Relaxed point defects in ZnMoO4 (P-1)

Each is one defect in a periodic cell, named by the atoms that it adds and removes. Nearby atoms may have rearranged, and its site needn't be the most stable one. Unless it was free, the lattice is the bulk crystal's, which may come from another functional.

One interstitial Ga atom (GaMo12O48Zn12, charge +3), loosely relaxed in r2SCAN:
73
Lattice="-5.1471 -8.2396 -0.0003 -4.1528 1.6767 -9.1001 8.7619 -8.0463 -0.0199" pbc="T T T"
O -1.581 -2.155 -8.572
O -7.017 -7.475 -8.473
O 0.031 -9.952 -8.369
Ga 2.387 -7.199 -8.396
O -6.95 -4.136 -8.431
Zn -4.902 -4.21 -8.322
O 0.419 -7.274 -8.22
Zn 2.111 -3.976 -8.248
O 0.098 -4.463 -8.05
O -1 -12.57 -7.832
O -2.881 -4.555 -7.827
Mo 0.427 -11.486 -7.656
Mo -1.396 -3.576 -7.607
O 3.651 -7.846 -7.104
O -5.158 -5.767 -6.984
O 2.123 -5.767 -6.999
Mo -6.555 -6.888 -6.919
O -3.231 -10.814 -6.841
O -4.971 -2.697 -6.838
Mo 0.389 -6.477 -6.594
O -3.151 -7.966 -6.538
Zn -3.262 -6.047 -6.478
Zn 4.008 -5.798 -6.431
O -1.227 -5.886 -6.162
O 0.784 -14.13 -6.114
O -6.061 -8.243 -5.974
O 0.779 -11.253 -5.907
Mo 3.899 -9.303 -5.924
O -1.279 -3.14 -5.873
Mo -3.031 -9.506 -5.702
O 0.683 -7.845 -5.616
O -3.304 -1.138 -5.174
O -1.459 -9.606 -4.95
Zn -1.228 -1.547 -4.77
Zn 0.509 -9.734 -4.657
O -3.271 -5.142 -4.658
O 0.866 -5.134 -4.68
O 3.782 -4.932 -4.655
O 2.707 -9.326 -4.589
Zn 0.772 -12.927 -4.437
O -4.299 -9.621 -4.395
Zn -1.23 -4.861 -4.38
O 2.725 -12.992 -4.117
Mo 2.325 -5.076 -3.605
Mo -4.496 -5.188 -3.333
O 0.539 -11.438 -3.168
O -1.27 -6.468 -3.169
O 5.717 -6.32 -3.089
O -1.206 -3.358 -3.125
O -1.41 -0.634 -2.993
O 0.533 -8.752 -2.893
O 2.463 -6.602 -2.753
Zn -4.271 -8.664 -2.668
Zn 2.574 -8.548 -2.677
O -4.515 -6.772 -2.546
O 2.273 -3.778 -2.451
O 4.596 -11.959 -2.19
O -2.368 -8.927 -2.158
O 4.557 -8.754 -2.163
Mo -0.911 -7.871 -2.212
Mo 6.036 -7.768 -2.243
Mo 0.908 -11.13 -1.455
Mo -0.855 -3.001 -1.439
O 2.377 -10.048 -1.314
O 0.526 -1.901 -1.302
Zn -2.544 -10.579 -0.85
Zn 4.283 -10.492 -0.876
O 1.272 -12.655 -0.694
O -0.519 -10.454 -0.714
O 6.472 -10.259 -0.591
O -0.519 -7.319 -0.632
O -0.437 -4.447 -0.626
O 6.601 -7.435 -0.533

One interstitial Ga atom (GaMo12O48Zn12, charge +1), loosely relaxed in r2SCAN:
73
Lattice="-5.1471 -8.2396 -0.0003 -4.1528 1.6767 -9.1001 8.7619 -8.0463 -0.0199" pbc="T T T"
Ga -4.107 1.243 -8.882
O 0.004 -7.332 -8.511
O 0.047 -10.104 -8.396
O -7.152 -7.47 -8.405
O -7.031 -4.36 -8.361
O -0.051 -4.286 -8.406
O -1.793 -2.037 -8.426
Zn -4.954 -4.225 -8.27
Zn 2.003 -4.105 -8.294
O -2.939 -4.564 -7.788
O -1.103 -12.61 -7.716
Mo 0.385 -11.598 -7.593
Mo -1.448 -3.548 -7.646
O -3.25 -10.877 -6.867
Mo 0.373 -6.785 -6.92
O -5.129 -5.876 -6.924
O 1.848 -5.748 -6.943
O -5.094 -2.698 -6.88
Mo -6.586 -6.9 -6.82
O 3.918 -7.891 -6.602
O -3.135 -8.029 -6.527
Zn -3.157 -6.095 -6.488
Zn 3.755 -5.924 -6.381
O -1.079 -5.942 -6.22
O 0.763 -14.081 -6.143
O 0.754 -11.316 -5.861
O -6.219 -8.278 -5.852
O 0.726 -8.172 -5.945
O -1.093 -3.223 -5.925
Mo -3.039 -9.591 -5.713
Mo 3.917 -9.46 -5.743
O -3.292 -1.593 -4.957
O -1.485 -9.709 -4.927
Zn 0.531 -9.746 -4.666
O -3.227 -5.169 -4.685
Zn -1.286 -1.703 -4.668
O 3.738 -5.01 -4.642
Zn 0.718 -12.973 -4.398
O -4.317 -9.698 -4.423
O 2.667 -9.468 -4.441
Zn -1.11 -4.948 -4.446
O 2.73 -13.056 -4.159
O 0.898 -5.004 -4.159
Mo -4.476 -5.205 -3.376
Mo 2.449 -5.112 -3.367
O -1.323 -6.545 -3.174
O 5.681 -6.409 -3.244
O -1.315 -3.384 -3.221
O 0.504 -11.467 -3.142
O 0.496 -8.757 -2.889
O -1.311 -0.647 -2.894
Zn -4.348 -8.719 -2.714
Zn 2.598 -8.602 -2.61
O -4.45 -6.785 -2.576
O 2.549 -6.668 -2.546
O 4.544 -11.98 -2.221
O 4.57 -8.831 -2.182
Mo -0.961 -7.922 -2.187
Mo 6.022 -7.783 -2.25
O 2.628 -3.817 -2.21
O -2.446 -8.958 -2.123
Mo -0.963 -3.107 -1.496
Mo 0.871 -11.13 -1.43
O 2.362 -10.117 -1.309
O 0.5 -2.013 -1.26
Zn -2.535 -10.605 -0.802
Zn 4.365 -10.475 -0.832
O -0.522 -10.376 -0.662
O 6.47 -10.394 -0.681
O 6.453 -7.22 -0.665
O -0.597 -4.603 -0.72
O 1.22 -12.63 -0.641
O -0.579 -7.357 -0.607

One interstitial Ga atom (GaMo12O48Zn12, charge -1), loosely relaxed in r2SCAN:
73
Lattice="-5.1471 -8.2396 -0.0003 -4.1528 1.6767 -9.1001 8.7619 -8.0463 -0.0199" pbc="T T T"
Ga -3.159 -7.209 -8.911
O -0.045 -10.157 -8.629
O -0.063 -7.299 -8.481
O -6.98 -4.32 -8.534
O -6.918 -7.422 -8.405
O -1.5 -1.867 -8.429
O -0.054 -4.324 -8.33
Zn -4.921 -4.143 -8.281
Zn 1.998 -4.072 -8.22
O -1.102 -12.683 -7.851
Mo 0.369 -11.627 -7.806
O -2.908 -4.248 -7.77
Mo -1.358 -3.391 -7.606
O -5.12 -5.765 -6.964
Mo 0.385 -6.779 -6.9
O 1.862 -5.744 -6.911
O -5.104 -2.662 -6.85
O -3.331 -10.832 -6.793
Mo -6.556 -6.828 -6.827
Zn -3.057 -6.146 -6.666
O 3.869 -7.867 -6.563
Zn 3.808 -5.929 -6.512
O 0.718 -14.023 -6.222
O 0.755 -11.244 -6.124
O -1.024 -5.937 -6.136
O 0.718 -8.221 -5.991
O -3.091 -8.05 -5.969
O -6.165 -8.179 -5.796
O -1.056 -3.147 -5.843
Mo 3.919 -9.421 -5.725
Mo -3.062 -9.714 -5.457
O -3.276 -1.531 -4.948
O -1.483 -9.98 -4.767
O -3.237 -5.111 -4.803
Zn 0.534 -9.808 -4.737
O 3.721 -5.006 -4.703
Zn -1.276 -1.603 -4.604
Zn 0.689 -13.012 -4.483
O 2.659 -9.464 -4.431
Zn -1.122 -4.789 -4.446
O 2.714 -13.199 -4.343
O -4.351 -9.812 -4.185
O 0.919 -4.854 -4.086
Mo -4.498 -5.187 -3.513
O 0.623 -11.389 -3.42
Mo 2.499 -5.019 -3.36
O 0.445 -8.5 -3.132
O -1.39 -6.321 -3.126
O 5.648 -6.316 -3.146
O -1.33 -3.286 -3.137
O -1.345 -0.541 -2.856
Zn 2.52 -8.532 -2.661
O -4.407 -6.718 -2.618
Zn -4.377 -8.653 -2.519
O 2.551 -6.582 -2.533
O 4.358 -11.873 -2.428
Mo -0.935 -7.755 -2.266
O 4.499 -8.768 -2.212
Mo 5.973 -7.734 -2.19
O 2.812 -3.722 -2.221
O -2.394 -8.81 -2.116
Mo 0.914 -11.33 -1.624
Mo -0.973 -2.937 -1.416
O 2.177 -9.827 -1.183
O 0.493 -1.906 -1.223
Zn 4.216 -10.399 -0.923
Zn -2.288 -10.449 -0.814
O 6.347 -10.285 -0.719
O -0.286 -10.073 -0.714
O -0.291 -7.289 -0.683
O 1.188 -12.699 -0.588
O 6.361 -7.23 -0.595
O -0.605 -4.441 -0.629

One interstitial Ga atom (GaMo12O48Zn12, atomic moments summing to 0.9 μB), loosely relaxed in r2SCAN:
73
Lattice="-5.1471 -8.2396 -0.0003 -4.1528 1.6767 -9.1001 8.7619 -8.0463 -0.0199" pbc="T T T"
Ga -3.146 -7.186 -8.89
O -0.025 -10.153 -8.591
O -0.08 -7.298 -8.484
O -6.976 -4.321 -8.5
O -6.914 -7.41 -8.43
O -1.593 -1.9 -8.429
O -0.046 -4.291 -8.343
Zn -4.929 -4.133 -8.273
Zn 2.012 -4.073 -8.235
O -1.106 -12.676 -7.835
Mo 0.374 -11.63 -7.773
O -2.904 -4.327 -7.757
Mo -1.376 -3.41 -7.605
O -5.091 -5.785 -6.96
Mo 0.364 -6.76 -6.904
O 1.845 -5.739 -6.912
O -5.082 -2.666 -6.853
O -3.332 -10.814 -6.837
Mo -6.551 -6.83 -6.847
O 3.864 -7.87 -6.554
Zn -3.09 -6.064 -6.547
Zn 3.804 -5.935 -6.516
O 0.733 -14.026 -6.229
O 0.753 -11.255 -6.084
O -3.103 -8.02 -6.13
O -1.045 -5.904 -6.143
O 0.696 -8.181 -5.969
O -1.059 -3.134 -5.856
O -6.178 -8.194 -5.837
Mo 3.921 -9.425 -5.723
Mo -3.065 -9.665 -5.534
O -3.281 -1.523 -4.93
O -1.488 -9.913 -4.835
Zn 0.532 -9.794 -4.747
O -3.227 -5.069 -4.737
O 3.729 -5.019 -4.703
Zn -1.28 -1.593 -4.612
Zn 0.692 -13.032 -4.476
O 2.648 -9.483 -4.435
Zn -1.098 -4.776 -4.438
O 2.711 -13.194 -4.313
O -4.338 -9.748 -4.248
O 0.934 -4.826 -4.082
Mo -4.509 -5.167 -3.468
O 0.583 -11.406 -3.376
Mo 2.509 -5.03 -3.365
O 0.449 -8.56 -3.084
O -1.351 -6.345 -3.135
O 5.632 -6.332 -3.143
O -1.312 -3.28 -3.138
O -1.331 -0.534 -2.859
Zn 2.56 -8.545 -2.677
Zn -4.38 -8.636 -2.551
O -4.397 -6.7 -2.591
O 2.534 -6.601 -2.555
O 4.326 -11.865 -2.372
Mo -0.934 -7.774 -2.264
O -2.387 -8.822 -2.152
O 4.508 -8.789 -2.187
Mo 5.979 -7.742 -2.187
O 2.844 -3.748 -2.21
Mo 0.884 -11.284 -1.598
Mo -0.935 -2.947 -1.422
O 0.547 -1.919 -1.261
O 2.196 -9.919 -1.223
Zn 4.305 -10.404 -0.885
Zn -2.438 -10.467 -0.822
O 1.218 -12.696 -0.653
O 6.401 -10.286 -0.704
O -0.339 -10.163 -0.69
O -0.345 -7.31 -0.66
O 6.365 -7.222 -0.595
O -0.571 -4.455 -0.646

One interstitial Ga atom (GaMo12O48Zn12, charge +2, atomic moments summing to 0.9 μB), loosely relaxed in r2SCAN:
73
Lattice="-5.1471 -8.2396 -0.0003 -4.1528 1.6767 -9.1001 8.7619 -8.0463 -0.0199" pbc="T T T"
O -1.71 -2.09 -8.576
O -6.991 -7.436 -8.487
O 0.046 -10.058 -8.377
Ga 2.308 -7.173 -8.393
O -6.932 -4.228 -8.403
O 0.057 -4.297 -8.312
Zn -4.89 -4.192 -8.328
Zn 2.083 -3.998 -8.252
O 0.462 -7.385 -8.197
O -2.917 -4.517 -7.893
O -1.011 -12.619 -7.841
Mo -1.411 -3.545 -7.679
Mo 0.433 -11.57 -7.642
O 3.622 -7.852 -7.075
O 2.094 -5.776 -7.056
O -5.114 -5.775 -6.964
Mo -6.547 -6.853 -6.928
O -3.205 -10.809 -6.847
O -5.007 -2.689 -6.845
O -3.07 -7.954 -6.49
Mo 0.395 -6.575 -6.453
Zn -3.195 -6.011 -6.499
Zn 3.956 -5.838 -6.421
O -1.219 -5.709 -6.263
O 0.764 -14.104 -6.149
O -6.082 -8.21 -5.973
O -1.21 -3.09 -5.951
O 0.772 -11.297 -5.891
Mo 3.89 -9.306 -5.915
Mo -3.006 -9.518 -5.689
O 0.683 -7.98 -5.522
O -3.3 -1.152 -5.183
O -1.465 -9.676 -4.889
Zn -1.225 -1.553 -4.802
Zn 0.52 -9.797 -4.613
O 0.872 -5.196 -4.559
O -3.282 -5.089 -4.641
O 3.776 -4.963 -4.644
O 2.739 -9.364 -4.542
Zn 0.761 -12.941 -4.44
O -4.297 -9.61 -4.407
Zn -1.231 -4.849 -4.432
O 2.717 -12.998 -4.102
Mo 2.35 -5.1 -3.543
Mo -4.498 -5.141 -3.309
O 0.557 -11.442 -3.159
O -1.27 -6.494 -3.227
O -1.216 -3.335 -3.173
O 5.703 -6.333 -3.137
O -1.377 -0.618 -3.022
O 0.537 -8.774 -2.84
Zn -4.296 -8.635 -2.682
O 2.51 -6.613 -2.664
Zn 2.587 -8.56 -2.642
O -4.477 -6.732 -2.524
O 2.308 -3.77 -2.425
Mo 6.046 -7.769 -2.271
O 4.554 -11.899 -2.171
O -2.383 -8.932 -2.171
O 4.571 -8.758 -2.161
Mo -0.926 -7.874 -2.228
Mo -0.864 -2.984 -1.478
Mo 0.916 -11.131 -1.436
O 2.369 -10.036 -1.264
O 0.521 -1.889 -1.321
Zn -2.56 -10.567 -0.854
O 1.31 -12.651 -0.692
O -0.522 -10.488 -0.688
Zn 4.27 -10.415 -0.743
O -0.564 -7.302 -0.651
O -0.475 -4.444 -0.674
O 6.502 -10.229 -0.611
O 6.62 -7.409 -0.597
